Relaxed surfaces of CuInPb2 (Cmcm)

Miller indices refer to the conventional cell with roughly a = 3.5 Å, b = 65.7 Å, c = 3.5 Å. A slab's termination, or an adsorbate's site, needn't be the most stable one. Unless it was free, the lattice is the bulk crystal's, which may come from another functional.

A (010) slab (4 Cu, 4 In and 8 Pb atoms), relaxed in r2SCAN:
16
Lattice="3.501 0 0 0 3.4833 0 0 0 44.7842" pbc="T T F"
Pb 0 0.871 7.257
Pb 1.75 2.612 9.618
In 0 0.871 12.122
Pb 1.75 2.612 14.493
Pb 0 0.871 17.036
In 1.75 2.612 19.36
Cu 1.75 0.871 21.47
Cu 0 2.612 21.471
Cu 0 0.871 23.313
Cu 1.75 2.612 23.314
In 1.75 0.871 25.424
Pb 0 2.612 27.748
Pb 1.75 0.871 30.291
In 0 2.612 32.662
Pb 1.75 0.871 35.166
Pb 0 2.612 37.527

A (010) slab with H added as an adsorbate (16 Cu, 1 H, 16 In and 32 Pb atoms), relaxed in r2SCAN with the first 32 atoms held:
65
Lattice="-7.002 0 0 -3.501 -6.9665 0 0 0 44.7842" pbc="T T F"
Pb -7.002 -6.096 6.008
Pb -3.501 -6.096 6.008
Pb -7.002 -2.612 6.008
Pb -3.501 -2.612 6.008
Pb -8.752 -4.354 8.369
Pb -5.251 -4.354 8.369
Pb -5.251 -0.871 8.369
Pb -1.75 -0.871 8.369
In -7.002 -6.096 10.873
In -3.501 -6.096 10.873
In -7.002 -2.612 10.873
In -3.501 -2.612 10.873
Pb -8.752 -4.354 13.243
Pb -5.251 -4.354 13.243
Pb -5.251 -0.871 13.243
Pb -1.75 -0.871 13.243
Pb -7.002 -6.096 15.787
Pb -3.501 -6.096 15.787
Pb -7.002 -2.612 15.787
Pb -3.501 -2.612 15.787
In -8.752 -4.354 18.11
In -5.251 -4.354 18.11
In -5.251 -0.871 18.11
In -1.75 -0.871 18.11
Cu -8.752 -6.096 20.22
Cu -5.251 -6.096 20.22
Cu -7.002 -4.354 20.221
Cu -3.501 -4.354 20.221
Cu -5.251 -2.612 20.22
Cu -1.75 -2.612 20.22
Cu -7.002 -0.871 20.221
Cu -3.501 -0.871 20.221
Cu -7.003 -6.095 22.066
Cu -3.501 -6.095 22.066
Cu -8.752 -4.354 22.062
Cu -5.252 -4.354 22.059
Cu -7.003 -2.613 22.066
Cu -3.5 -2.613 22.066
Cu -5.252 -0.871 22.064
Cu -1.751 -0.871 22.064
In -8.753 -6.097 24.194
In -5.252 -6.095 24.188
In -5.252 -2.611 24.188
In -1.751 -2.61 24.194
Pb -7.003 -4.35 26.483
Pb -3.513 -4.351 26.483
Pb -7 -0.869 26.516
Pb -3.5 -0.868 26.516
Pb -5.251 -6.076 29.025
Pb -5.251 -2.633 29.027
Pb -8.752 -6.088 29.119
Pb -1.75 -2.621 29.121
In -7.032 -4.355 31.445
In -3.478 -4.356 31.444
In -7.004 -0.869 31.424
In -3.505 -0.87 31.425
Pb -5.257 -6.139 33.749
Pb -5.257 -2.57 33.751
Pb -8.76 -6.078 33.999
Pb -1.757 -2.631 33.996
Pb -7.009 -0.871 36.231
Pb -3.504 -0.869 36.23
Pb -7.029 -4.355 36.38
Pb -3.48 -4.353 36.384
H -8.753 -4.349 37.507
